Relaxed structures from a DFT study of Cu at the (11-21)[1-100] symmetric tilt grain boundary in hcp Ru

They can include metastable forms and reference structures, such as a clean host or a free molecule. Learned potentials proposed many of the starting structures, and made any amorphous part.

A periodic cell (CuRu159), relaxed in r2SCAN with the first 28 atoms held:
160
Lattice="9.3673 0 0 -4.6836 8.9433 0 0 0 25.8807" pbc="T T T"
Ru 2.342 2.517 0
Ru 7.025 2.517 0
Ru 0 6.989 0
Ru 4.684 6.989 0
Ru 1.033 0.376 0.723
Ru 5.717 0.376 0.723
Ru -1.309 4.848 0.723
Ru 3.375 4.848 0.723
Ru 0.158 2.822 1.337
Ru 4.842 2.822 1.337
Ru -2.184 7.294 1.337
Ru 2.5 7.294 1.337
Ru 3.35 0.806 1.944
Ru 8.034 0.806 1.944
Ru 1.008 5.278 1.944
Ru 5.692 5.278 1.944
Ru 1.333 0.806 23.937
Ru 6.017 0.806 23.937
Ru -1.008 5.278 23.937
Ru 3.675 5.278 23.937
Ru -0.158 2.822 24.543
Ru 4.526 2.822 24.543
Ru -2.5 7.294 24.543
Ru 2.184 7.294 24.543
Ru 3.65 0.376 25.157
Ru 8.334 0.376 25.157
Ru 1.309 4.848 25.157
Ru 5.992 4.848 25.157
Ru 2.499 3.23 2.607
Ru 7.182 3.23 2.608
Ru 0.157 7.703 2.61
Ru 4.841 7.702 2.609
Ru 5.655 1.206 3.249
Ru -1.369 5.677 3.249
Ru 3.314 5.678 3.248
Ru 0.972 1.204 3.251
Ru 0.192 3.66 3.887
Ru 4.873 3.661 3.887
Ru -2.151 8.132 3.885
Ru 2.532 8.131 3.889
Ru 3.309 1.629 4.542
Ru 7.996 1.632 4.539
Ru 0.968 6.102 4.541
Ru 5.652 6.103 4.541
Ru 2.53 4.075 5.191
Ru 7.214 4.076 5.191
Ru 0.189 8.546 5.191
Ru 4.872 8.547 5.192
Ru 0.971 2.046 5.835
Ru 5.658 2.043 5.832
Ru -1.37 6.52 5.838
Ru 3.315 6.518 5.835
Ru 2.527 0.017 6.49
Ru 7.211 0.015 6.468
Ru 0.187 4.482 6.474
Ru 4.869 4.484 6.47
Ru 3.321 2.454 7.106
Ru 7.998 2.453 7.112
Ru 0.975 6.916 7.109
Ru 5.656 6.924 7.109
Ru 4.875 0.421 7.749
Ru 0.191 0.424 7.756
Ru -2.15 4.891 7.756
Ru 2.535 4.892 7.752
Ru 0.976 2.86 8.408
Ru 5.658 2.872 8.396
Ru -1.367 7.335 8.404
Ru 3.31 7.337 8.41
Ru 2.537 0.835 9.042
Ru 7.21 0.841 9.075
Ru 0.192 5.304 9.061
Ru 4.878 5.321 9.053
Ru -1.362 3.297 9.695
Ru 3.325 3.306 9.698
Ru -3.705 7.764 9.699
Ru 0.981 7.759 9.692
Ru 0.163 1.266 10.334
Ru 4.859 1.255 10.311
Ru -2.182 5.738 10.338
Ru 2.503 5.725 10.343
Ru 1.013 3.698 10.991
Ru 5.686 3.687 10.989
Ru -1.339 8.155 11.028
Ru 3.346 8.157 11.002
Cu 2.487 1.665 11.571
Ru 7.186 1.68 11.586
Ru 0.163 6.148 11.599
Ru 4.834 6.156 11.616
Ru -1.285 4.117 12.234
Ru 3.392 4.115 12.216
Ru -3.616 8.607 12.226
Ru 1.039 8.584 12.22
Ru 4.646 1.946 12.926
Ru 2.329 6.427 12.946
Ru -0.095 1.945 12.999
Ru -2.358 6.421 12.952
Ru 1.298 4.066 13.632
Ru 5.99 4.071 13.651
Ru -1.044 8.544 13.665
Ru 3.659 8.531 13.668
Ru 2.167 1.609 14.232
Ru 6.856 1.614 14.239
Ru -0.163 6.09 14.275
Ru 4.522 6.084 14.279
Ru -1.019 3.639 14.897
Ru 3.663 3.627 14.88
Ru -3.361 8.116 14.882
Ru 1.329 8.114 14.885
Ru 4.506 1.218 15.543
Ru -2.508 5.693 15.547
Ru 2.174 5.686 15.536
Ru -0.181 1.216 15.557
Ru 1.36 3.244 16.172
Ru 6.044 3.243 16.173
Ru -0.977 7.716 16.188
Ru 3.702 7.713 16.189
Ru 2.145 0.8 16.805
Ru 6.826 0.798 16.824
Ru -0.194 5.265 16.827
Ru 4.488 5.264 16.824
Ru -0.977 2.827 17.481
Ru 3.709 2.828 17.472
Ru -3.316 7.302 17.479
Ru 1.368 7.3 17.475
Ru -0.194 0.387 18.129
Ru 4.49 0.387 18.125
Ru -2.534 4.86 18.126
Ru 2.15 4.858 18.123
Ru 1.367 2.42 18.766
Ru 6.048 2.422 18.77
Ru -0.976 6.893 18.77
Ru 3.708 6.891 18.772
Ru -0.188 4.456 19.409
Ru 4.496 4.454 19.407
Ru -2.53 8.928 19.407
Ru 2.154 8.927 19.405
Ru -0.975 2.022 20.046
Ru 3.708 2.02 20.044
Ru -3.317 6.492 20.044
Ru 1.367 6.492 20.044
Ru 2.152 4.053 20.689
Ru 6.836 4.053 20.69
Ru -0.189 8.525 20.689
Ru 4.494 8.524 20.689
Ru 1.37 1.614 21.339
Ru 6.055 1.613 21.339
Ru -0.97 6.085 21.34
Ru 3.713 6.084 21.34
Ru -0.192 3.646 21.993
Ru 4.493 3.645 21.992
Ru -2.533 8.117 21.992
Ru 2.151 8.117 21.993
Ru 3.71 1.195 22.631
Ru 8.393 1.194 22.631
Ru 1.368 5.666 22.631
Ru 6.051 5.666 22.631
Ru 2.184 3.222 23.271
Ru 6.868 3.223 23.272
Ru -0.158 7.694 23.272
Ru 4.526 7.694 23.273

A periodic cell (CuRu159), relaxed in r2SCAN with the first 28 atoms held:
160
Lattice="9.3673 0 0 -4.6836 8.9433 0 0 0 25.8807" pbc="T T T"
Ru 2.342 2.517 0
Ru 7.025 2.517 0
Ru 0 6.989 0
Ru 4.684 6.989 0
Ru 1.033 0.376 0.723
Ru 5.717 0.376 0.723
Ru -1.309 4.848 0.723
Ru 3.375 4.848 0.723
Ru 0.158 2.822 1.337
Ru 4.842 2.822 1.337
Ru -2.184 7.294 1.337
Ru 2.5 7.294 1.337
Ru 3.35 0.806 1.944
Ru 8.034 0.806 1.944
Ru 1.008 5.278 1.944
Ru 5.692 5.278 1.944
Ru 1.333 0.806 23.937
Ru 6.017 0.806 23.937
Ru -1.008 5.278 23.937
Ru 3.675 5.278 23.937
Ru -0.158 2.822 24.543
Ru 4.526 2.822 24.543
Ru -2.5 7.294 24.543
Ru 2.184 7.294 24.543
Ru 3.65 0.376 25.157
Ru 8.334 0.376 25.157
Ru 1.309 4.848 25.157
Ru 5.992 4.848 25.157
Ru 2.495 3.224 2.608
Ru 7.178 3.224 2.608
Ru 0.153 7.695 2.608
Ru 4.837 7.696 2.608
Ru -1.373 5.666 3.25
Ru 3.311 5.667 3.25
Ru 0.969 1.196 3.251
Ru 5.652 1.196 3.252
Ru 0.185 3.646 3.888
Ru 4.869 3.649 3.886
Ru -2.156 8.12 3.886
Ru 2.526 8.12 3.887
Ru 3.305 1.615 4.542
Ru 7.989 1.615 4.537
Ru 0.962 6.088 4.54
Ru 5.648 6.089 4.54
Ru 2.521 4.057 5.19
Ru 7.208 4.054 5.193
Ru 0.181 8.527 5.192
Ru 4.863 8.529 5.191
Ru 0.964 2.024 5.835
Ru 5.647 2.023 5.834
Ru -1.377 6.496 5.837
Ru 3.305 6.497 5.836
Ru 0.178 4.463 6.471
Ru 4.859 4.459 6.469
Ru -2.166 8.934 6.473
Ru 2.519 8.938 6.475
Ru 3.305 2.428 7.108
Ru 7.989 2.431 7.133
Ru 0.964 6.895 7.113
Ru 5.648 6.896 7.107
Ru 0.181 0.392 7.754
Ru 4.861 0.386 7.754
Ru -2.167 4.868 7.753
Ru 2.522 4.866 7.76
Ru 0.959 2.836 8.402
Ru 5.642 2.833 8.397
Ru -1.384 7.304 8.408
Ru 3.3 7.306 8.408
Ru 4.863 5.281 9.046
Ru 2.523 0.803 9.064
Ru 7.201 0.802 9.06
Ru 0.178 5.269 9.056
Ru -1.377 3.25 9.685
Ru 3.317 3.255 9.719
Ru -3.718 7.728 9.693
Ru 0.964 7.714 9.7
Ru 0.156 1.226 10.331
Ru 4.835 1.216 10.321
Ru 2.495 5.704 10.339
Ru -2.195 5.704 10.351
Ru 5.653 3.628 10.96
Ru 0.999 3.651 10.983
Ru -1.343 8.106 11.011
Ru 3.345 8.122 11.004
Ru 2.487 1.628 11.626
Ru 0.152 6.103 11.606
Ru 4.848 6.091 11.603
Ru 7.177 1.644 11.657
Cu -1.266 4.07 12.228
Ru 3.362 4.085 12.223
Ru -3.658 8.552 12.223
Ru 1.027 8.557 12.213
Ru 4.709 1.946 12.909
Ru 0.015 1.952 12.906
Ru -2.324 6.425 12.925
Ru 2.331 6.425 12.954
Ru 5.983 4.099 13.602
Ru 1.317 4.097 13.672
Ru -1.037 8.586 13.66
Ru 3.641 8.571 13.66
Ru 2.176 1.661 14.295
Ru 6.875 1.68 14.292
Ru -0.142 6.137 14.262
Ru 4.533 6.132 14.271
Ru -0.995 3.687 14.885
Ru 3.692 3.681 14.864
Ru -3.345 8.138 14.881
Ru 1.337 8.153 14.889
Ru -0.149 1.254 15.538
Ru 4.534 1.257 15.543
Ru -2.494 5.72 15.536
Ru 2.193 5.727 15.55
Ru 1.376 3.281 16.194
Ru 6.058 3.285 16.18
Ru -0.969 7.756 16.18
Ru 3.717 7.757 16.186
Ru 2.157 0.828 16.828
Ru 6.84 0.83 16.826
Ru -0.182 5.307 16.825
Ru 4.502 5.299 16.817
Ru -0.961 2.867 17.458
Ru 3.723 2.861 17.476
Ru -3.305 7.328 17.474
Ru 1.379 7.329 17.477
Ru -0.182 0.418 18.125
Ru 4.502 0.416 18.125
Ru -2.524 4.888 18.123
Ru 2.163 4.887 18.131
Ru 1.377 2.447 18.772
Ru 6.061 2.448 18.767
Ru -0.966 6.92 18.772
Ru 3.719 6.919 18.772
Ru 2.163 0.005 19.409
Ru 6.846 0.008 19.409
Ru -0.18 4.477 19.406
Ru 4.506 4.478 19.408
Ru -0.968 2.041 20.046
Ru 3.716 2.041 20.043
Ru -3.309 6.512 20.044
Ru 1.374 6.514 20.045
Ru 2.159 4.072 20.69
Ru 6.843 4.07 20.688
Ru -0.183 8.543 20.69
Ru 4.501 8.542 20.689
Ru 1.377 1.628 21.338
Ru 6.061 1.629 21.339
Ru -0.965 6.099 21.34
Ru 3.718 6.1 21.34
Ru -0.187 3.657 21.993
Ru 4.496 3.656 21.992
Ru -2.53 8.128 21.992
Ru 2.154 8.129 21.993
Ru 3.713 1.204 22.631
Ru 8.397 1.204 22.63
Ru 1.372 5.675 22.631
Ru 6.055 5.675 22.631
Ru 2.186 3.228 23.273
Ru 6.869 3.228 23.272
Ru -0.157 7.7 23.273
Ru 4.527 7.699 23.273

A periodic cell (CuRu159), relaxed in r2SCAN with the first 28 atoms held:
160
Lattice="9.3673 0 0 -4.6836 8.9433 0 0 0 25.8807" pbc="T T T"
Ru 2.342 2.517 0
Ru 7.025 2.517 0
Ru 0 6.989 0
Ru 4.684 6.989 0
Ru 1.033 0.376 0.723
Ru 5.717 0.376 0.723
Ru -1.309 4.848 0.723
Ru 3.375 4.848 0.723
Ru 0.158 2.822 1.337
Ru 4.842 2.822 1.337
Ru -2.184 7.294 1.337
Ru 2.5 7.294 1.337
Ru 3.35 0.806 1.944
Ru 8.034 0.806 1.944
Ru 1.008 5.278 1.944
Ru 5.692 5.278 1.944
Ru 1.333 0.806 23.937
Ru 6.017 0.806 23.937
Ru -1.008 5.278 23.937
Ru 3.675 5.278 23.937
Ru -0.158 2.822 24.543
Ru 4.526 2.822 24.543
Ru -2.5 7.294 24.543
Ru 2.184 7.294 24.543
Ru 3.65 0.376 25.157
Ru 8.334 0.376 25.157
Ru 1.309 4.848 25.157
Ru 5.992 4.848 25.157
Ru 2.5 3.227 2.608
Ru 7.183 3.227 2.608
Ru 0.158 7.699 2.608
Ru 4.841 7.698 2.61
Ru 0.975 1.2 3.249
Ru 5.658 1.199 3.25
Ru -1.367 5.671 3.25
Ru 3.315 5.671 3.249
Ru 0.193 3.652 3.887
Ru 4.877 3.653 3.888
Ru -2.148 8.125 3.89
Ru 2.535 8.126 3.889
Ru 3.315 1.623 4.54
Ru 7.999 1.621 4.542
Ru 0.973 6.094 4.54
Ru 5.658 6.093 4.541
Ru 2.534 4.064 5.19
Ru 7.219 4.064 5.192
Ru 0.193 8.535 5.193
Ru 4.877 8.535 5.188
Ru 0.978 2.03 5.836
Ru 5.663 2.033 5.836
Ru -1.363 6.503 5.837
Ru 3.321 6.505 5.836
Ru 7.219 0 6.475
Ru 0.192 4.472 6.472
Ru 4.876 4.471 6.473
Ru -2.148 8.942 6.472
Ru 3.325 2.433 7.107
Ru 8.007 2.438 7.111
Ru 0.983 6.909 7.11
Ru 5.664 6.911 7.112
Ru 0.202 0.411 7.774
Ru 4.885 0.406 7.755
Ru -2.144 4.875 7.759
Ru 2.54 4.875 7.75
Ru 5.667 2.846 8.409
Ru 0.985 2.852 8.399
Ru -1.361 7.314 8.405
Ru 3.323 7.315 8.402
Ru 2.55 0.814 9.053
Ru 7.233 0.817 9.056
Ru 0.201 5.291 9.059
Ru 4.892 5.288 9.059
Ru -1.352 3.264 9.705
Ru 3.335 3.273 9.686
Ru -3.69 7.739 9.704
Ru 0.99 7.743 9.702
Ru 0.18 1.244 10.32
Ru -2.167 5.7 10.346
Ru 2.507 5.714 10.329
Ru 4.858 1.243 10.358
Ru 1.03 3.668 10.996
Ru 5.709 3.661 11.005
Ru -1.32 8.122 10.985
Ru 3.36 8.141 10.989
Ru 2.545 1.633 11.579
Ru 7.207 1.64 11.62
Ru 0.188 6.106 11.614
Ru 4.849 6.117 11.605
Ru -1.282 4.093 12.248
Ru 3.383 4.097 12.217
Ru -3.63 8.591 12.265
Ru 1.061 8.566 12.251
Cu -0.002 1.947 12.941
Ru 4.683 1.963 12.939
Ru -2.368 6.432 12.944
Ru 2.368 6.431 12.932
Ru 1.276 4.095 13.63
Ru -1.065 8.567 13.629
Ru 3.625 8.591 13.615
Ru 5.979 4.098 13.663
Ru 2.157 1.641 14.26
Ru 6.818 1.634 14.301
Ru -0.193 6.108 14.269
Ru 4.514 6.119 14.277
Ru -1.034 3.669 14.884
Ru 3.656 3.663 14.876
Ru -3.363 8.143 14.892
Ru 1.318 8.124 14.896
Ru 4.506 1.244 15.522
Ru 2.165 5.7 15.535
Ru -0.182 1.244 15.56
Ru -2.508 5.714 15.551
Ru 1.35 3.265 16.176
Ru 6.03 3.275 16.195
Ru -0.993 7.745 16.179
Ru 3.687 7.741 16.177
Ru 2.131 0.818 16.824
Ru 6.814 0.814 16.827
Ru -0.204 5.29 16.821
Ru 4.472 5.288 16.821
Ru 3.698 2.846 17.471
Ru -0.988 2.852 17.481
Ru -3.325 7.316 17.478
Ru 1.358 7.314 17.475
Ru -0.204 0.412 18.107
Ru 4.481 0.406 18.126
Ru -2.542 4.875 18.131
Ru 2.143 4.875 18.121
Ru 1.359 2.439 18.769
Ru 6.041 2.435 18.773
Ru -0.985 6.911 18.77
Ru 3.701 6.913 18.769
Ru -0.194 4.471 19.408
Ru 4.489 4.47 19.407
Ru -2.538 8.942 19.405
Ru 2.146 8.94 19.408
Ru -0.98 2.031 20.044
Ru 3.701 2.034 20.044
Ru -3.324 6.507 20.044
Ru 1.361 6.504 20.043
Ru 2.146 4.065 20.689
Ru 6.831 4.066 20.69
Ru -0.195 8.535 20.688
Ru 4.488 8.535 20.693
Ru 1.367 1.622 21.338
Ru 6.051 1.623 21.34
Ru -0.975 6.095 21.34
Ru 3.708 6.093 21.339
Ru -0.195 3.652 21.993
Ru 4.489 3.652 21.992
Ru -2.537 8.125 21.991
Ru 2.147 8.124 21.99
Ru 3.707 1.2 22.631
Ru 8.39 1.201 22.631
Ru 1.366 5.672 22.631
Ru 6.05 5.672 22.631
Ru 2.182 3.227 23.272
Ru 6.865 3.227 23.272
Ru -0.16 7.698 23.272
Ru 4.523 7.698 23.27

A periodic cell (CuRu159), relaxed in r2SCAN with the first 28 atoms held:
160
Lattice="9.3673 0 0 -4.6836 8.9433 0 0 0 25.8807" pbc="T T T"
Ru 2.342 2.517 0
Ru 7.025 2.517 0
Ru 0 6.989 0
Ru 4.684 6.989 0
Ru 1.033 0.376 0.723
Ru 5.717 0.376 0.723
Ru -1.309 4.848 0.723
Ru 3.375 4.848 0.723
Ru 0.158 2.822 1.337
Ru 4.842 2.822 1.337
Ru -2.184 7.294 1.337
Ru 2.5 7.294 1.337
Ru 3.35 0.806 1.944
Ru 8.034 0.806 1.944
Ru 1.008 5.278 1.944
Ru 5.692 5.278 1.944
Ru 1.333 0.806 23.937
Ru 6.017 0.806 23.937
Ru -1.008 5.278 23.937
Ru 3.675 5.278 23.937
Ru -0.158 2.822 24.543
Ru 4.526 2.822 24.543
Ru -2.5 7.294 24.543
Ru 2.184 7.294 24.543
Ru 3.65 0.376 25.157
Ru 8.334 0.376 25.157
Ru 1.309 4.848 25.157
Ru 5.992 4.848 25.157
Ru 2.498 3.233 2.608
Ru 7.183 3.234 2.606
Ru 0.156 7.707 2.607
Ru 4.839 7.706 2.607
Ru 0.97 1.211 3.248
Ru -1.371 5.683 3.249
Ru 3.312 5.683 3.249
Ru 5.654 1.21 3.251
Ru 0.19 3.665 3.888
Ru 4.872 3.668 3.887
Ru -2.153 8.14 3.888
Ru 2.532 8.139 3.889
Ru 3.308 1.641 4.541
Ru 7.991 1.641 4.541
Ru 0.967 6.111 4.54
Ru 5.65 6.114 4.539
Ru 2.529 4.087 5.191
Ru 7.21 4.084 5.189
Ru 0.185 8.559 5.191
Ru 4.87 8.561 5.192
Ru 5.655 2.059 5.832
Ru -1.372 6.529 5.834
Ru 3.311 6.526 5.839
Ru 0.971 2.062 5.851
Ru 2.525 0.029 6.471
Ru 7.208 0.021 6.47
Ru 0.179 4.501 6.466
Ru 4.868 4.5 6.472
Ru 3.314 2.471 7.11
Ru 7.995 2.469 7.105
Ru 0.969 6.938 7.104
Ru 5.653 6.936 7.108
Ru -2.158 4.917 7.747
Ru 0.184 0.439 7.752
Ru 4.873 0.439 7.758
Ru 2.527 4.905 7.759
Ru 0.968 2.884 8.396
Ru 5.657 2.886 8.423
Ru -1.376 7.366 8.403
Ru 3.309 7.351 8.412
Ru 2.537 0.861 9.061
Ru 7.214 0.855 9.055
Ru 4.879 5.336 9.055
Ru 0.194 5.35 9.05
Ru -1.366 3.314 9.671
Ru 3.324 3.322 9.697
Ru -3.701 7.797 9.684
Ru 0.976 7.782 9.694
Ru 4.839 1.283 10.342
Ru -2.183 5.762 10.334
Ru 2.488 5.765 10.344
Ru 0.158 1.276 10.355
Cu 1.004 3.707 10.96
Ru 5.7 3.712 10.984
Ru -1.334 8.191 11.012
Ru 3.344 8.178 10.997
Ru 2.491 1.721 11.589
Ru 7.21 1.694 11.576
Ru 0.158 6.18 11.569
Ru 4.857 6.191 11.572
Ru -1.239 4.128 12.242
Ru -3.622 8.618 12.238
Ru 1.057 8.61 12.23
Ru 3.513 4.157 12.299
Ru -0.051 1.931 12.984
Ru 4.625 1.93 12.983
Ru -2.396 6.424 12.968
Ru 2.298 6.421 12.954
Ru 1.338 4.015 13.604
Ru 5.987 4.042 13.616
Ru -1.018 8.507 13.675
Ru 3.655 8.514 13.669
Ru -0.147 6.038 14.241
Ru 2.192 1.578 14.252
Ru 6.865 1.591 14.252
Ru 4.525 6.053 14.259
Ru -0.993 3.614 14.89
Ru 3.685 3.609 14.903
Ru -3.356 8.086 14.893
Ru 1.33 8.084 14.886
Ru -2.507 5.663 15.529
Ru 2.172 5.659 15.529
Ru -0.17 1.191 15.552
Ru 4.521 1.189 15.555
Ru 1.366 3.22 16.161
Ru 6.057 3.222 16.177
Ru -0.972 7.685 16.18
Ru 3.709 7.683 16.184
Ru 2.152 0.775 16.828
Ru 6.837 0.774 16.824
Ru -0.19 5.243 16.821
Ru 4.495 5.241 16.826
Ru -0.968 2.807 17.477
Ru 3.717 2.806 17.483
Ru -3.31 7.278 17.475
Ru 1.373 7.277 17.473
Ru -0.185 0.366 18.126
Ru 4.498 0.365 18.128
Ru -2.527 4.841 18.126
Ru 2.155 4.838 18.12
Ru 1.371 2.405 18.768
Ru 6.054 2.404 18.766
Ru -0.972 6.873 18.77
Ru 3.712 6.875 18.771
Ru -0.183 4.439 19.405
Ru 4.5 4.441 19.407
Ru -2.525 8.912 19.405
Ru 2.158 8.911 19.405
Ru -0.972 2.007 20.043
Ru 3.712 2.007 20.044
Ru -3.314 6.479 20.045
Ru 1.37 6.478 20.043
Ru 2.156 4.041 20.688
Ru 6.839 4.041 20.689
Ru -0.186 8.512 20.69
Ru 4.497 8.512 20.691
Ru 1.375 1.603 21.34
Ru 6.058 1.603 21.34
Ru -0.968 6.074 21.339
Ru 3.716 6.075 21.34
Ru -0.189 3.637 21.992
Ru 4.495 3.637 21.993
Ru -2.53 8.109 21.993
Ru 2.153 8.109 21.993
Ru 3.71 1.188 22.631
Ru 8.394 1.188 22.63
Ru 1.369 5.66 22.63
Ru 6.053 5.66 22.631
Ru 2.186 3.218 23.271
Ru 6.869 3.219 23.271
Ru -0.156 7.69 23.271
Ru 4.527 7.691 23.271

A periodic cell (CuRu159), relaxed in r2SCAN with the first 28 atoms held:
160
Lattice="9.3673 0 0 -4.6836 8.9433 0 0 0 25.8807" pbc="T T T"
Ru 2.342 2.517 0
Ru 7.025 2.517 0
Ru 0 6.989 0
Ru 4.684 6.989 0
Ru 1.033 0.376 0.723
Ru 5.717 0.376 0.723
Ru -1.309 4.848 0.723
Ru 3.375 4.848 0.723
Ru 0.158 2.822 1.337
Ru 4.842 2.822 1.337
Ru -2.184 7.294 1.337
Ru 2.5 7.294 1.337
Ru 3.35 0.806 1.944
Ru 8.034 0.806 1.944
Ru 1.008 5.278 1.944
Ru 5.692 5.278 1.944
Ru 1.333 0.806 23.937
Ru 6.017 0.806 23.937
Ru -1.008 5.278 23.937
Ru 3.675 5.278 23.937
Ru -0.158 2.822 24.543
Ru 4.526 2.822 24.543
Ru -2.5 7.294 24.543
Ru 2.184 7.294 24.543
Ru 3.65 0.376 25.157
Ru 8.334 0.376 25.157
Ru 1.309 4.848 25.157
Ru 5.992 4.848 25.157
Ru 2.497 3.228 2.608
Ru 7.181 3.228 2.607
Ru 0.156 7.697 2.609
Ru 4.839 7.699 2.606
Ru 5.657 1.2 3.248
Ru -1.37 5.672 3.249
Ru 3.313 5.671 3.249
Ru 0.971 1.199 3.25
Ru 0.189 3.652 3.887
Ru 4.873 3.655 3.885
Ru -2.151 8.125 3.888
Ru 2.532 8.127 3.886
Ru 3.311 1.62 4.537
Ru 7.992 1.625 4.539
Ru 0.968 6.095 4.538
Ru 5.651 6.098 4.54
Ru 2.528 4.063 5.189
Ru 7.213 4.063 5.191
Ru 0.185 8.54 5.19
Ru 4.869 8.54 5.209
Ru 0.973 2.034 5.835
Ru 5.655 2.037 5.835
Ru -1.37 6.497 5.836
Ru 3.312 6.507 5.834
Ru 2.526 0.003 6.468
Ru 7.208 0.004 6.467
Ru 0.185 4.471 6.469
Ru 4.868 4.467 6.473
Ru 3.316 2.439 7.104
Ru 7.998 2.431 7.112
Ru 0.971 6.911 7.11
Ru 5.658 6.909 7.107
Ru 2.532 4.883 7.747
Ru 0.186 0.405 7.753
Ru 4.873 0.406 7.77
Ru -2.155 4.878 7.752
Ru 0.968 2.871 8.401
Ru 5.65 2.852 8.402
Ru -1.368 7.318 8.397
Ru 3.311 7.316 8.405
Ru 2.536 0.816 9.043
Ru 7.218 0.821 9.053
Ru 0.195 5.281 9.059
Ru 4.871 5.291 9.05
Ru -1.356 3.294 9.691
Ru 3.306 3.27 9.692
Ru -3.71 7.727 9.712
Ru 0.976 7.741 9.693
Ru 4.834 1.244 10.331
Cu 0.158 1.25 10.318
Ru -2.185 5.716 10.328
Ru 2.501 5.715 10.338
Ru 1.01 3.681 10.981
Ru 5.689 3.67 10.983
Ru -1.339 8.124 10.994
Ru 3.357 8.121 11.001
Ru 2.501 1.627 11.606
Ru 7.152 1.665 11.612
Ru 0.163 6.126 11.605
Ru 4.844 6.125 11.608
Ru -1.307 4.113 12.217
Ru 3.382 4.087 12.219
Ru -3.649 8.579 12.215
Ru 1.049 8.561 12.221
Ru -0.06 1.94 12.946
Ru 4.726 1.95 12.886
Ru -2.354 6.44 12.948
Ru 2.357 6.423 12.927
Ru 1.292 4.083 13.638
Ru 5.98 4.095 13.653
Ru -1.028 8.576 13.655
Ru 3.629 8.556 13.662
Ru 2.15 1.639 14.273
Ru 6.859 1.646 14.293
Ru -0.171 6.112 14.275
Ru 4.525 6.118 14.283
Ru -1.012 3.662 14.889
Ru 3.667 3.656 14.873
Ru -3.35 8.13 14.878
Ru 1.321 8.132 14.882
Ru -0.153 1.244 15.534
Ru 4.516 1.242 15.548
Ru -2.497 5.712 15.546
Ru 2.179 5.709 15.536
Ru 1.363 3.269 16.183
Ru 6.043 3.269 16.185
Ru -0.978 7.741 16.186
Ru 3.707 7.74 16.188
Ru 2.144 0.813 16.818
Ru 6.824 0.815 16.825
Ru -0.192 5.288 16.826
Ru 4.487 5.285 16.824
Ru -0.972 2.844 17.474
Ru 3.71 2.848 17.478
Ru -3.315 7.317 17.475
Ru 1.372 7.315 17.476
Ru -0.191 0.403 18.129
Ru 4.494 0.404 18.123
Ru -2.532 4.875 18.128
Ru 2.153 4.874 18.126
Ru 1.367 2.436 18.77
Ru 6.052 2.436 18.772
Ru -0.974 6.908 18.772
Ru 3.709 6.907 18.772
Ru -0.186 4.468 19.408
Ru 4.499 4.468 19.409
Ru -2.529 8.94 19.407
Ru 2.156 8.939 19.407
Ru -0.975 2.033 20.045
Ru 3.71 2.031 20.044
Ru -3.316 6.504 20.046
Ru 1.368 6.504 20.045
Ru 2.154 4.064 20.69
Ru 6.837 4.064 20.69
Ru -0.189 8.535 20.69
Ru 4.494 8.535 20.69
Ru 1.373 1.622 21.34
Ru 6.057 1.621 21.34
Ru -0.969 6.094 21.34
Ru 3.714 6.093 21.341
Ru -0.191 3.652 21.993
Ru 4.493 3.652 21.992
Ru -2.532 8.124 21.992
Ru 2.151 8.123 21.993
Ru 3.711 1.2 22.632
Ru 8.394 1.2 22.632
Ru 1.369 5.671 22.632
Ru 6.053 5.672 22.631
Ru 2.184 3.226 23.272
Ru 6.867 3.226 23.273
Ru -0.158 7.697 23.273
Ru 4.525 7.698 23.272
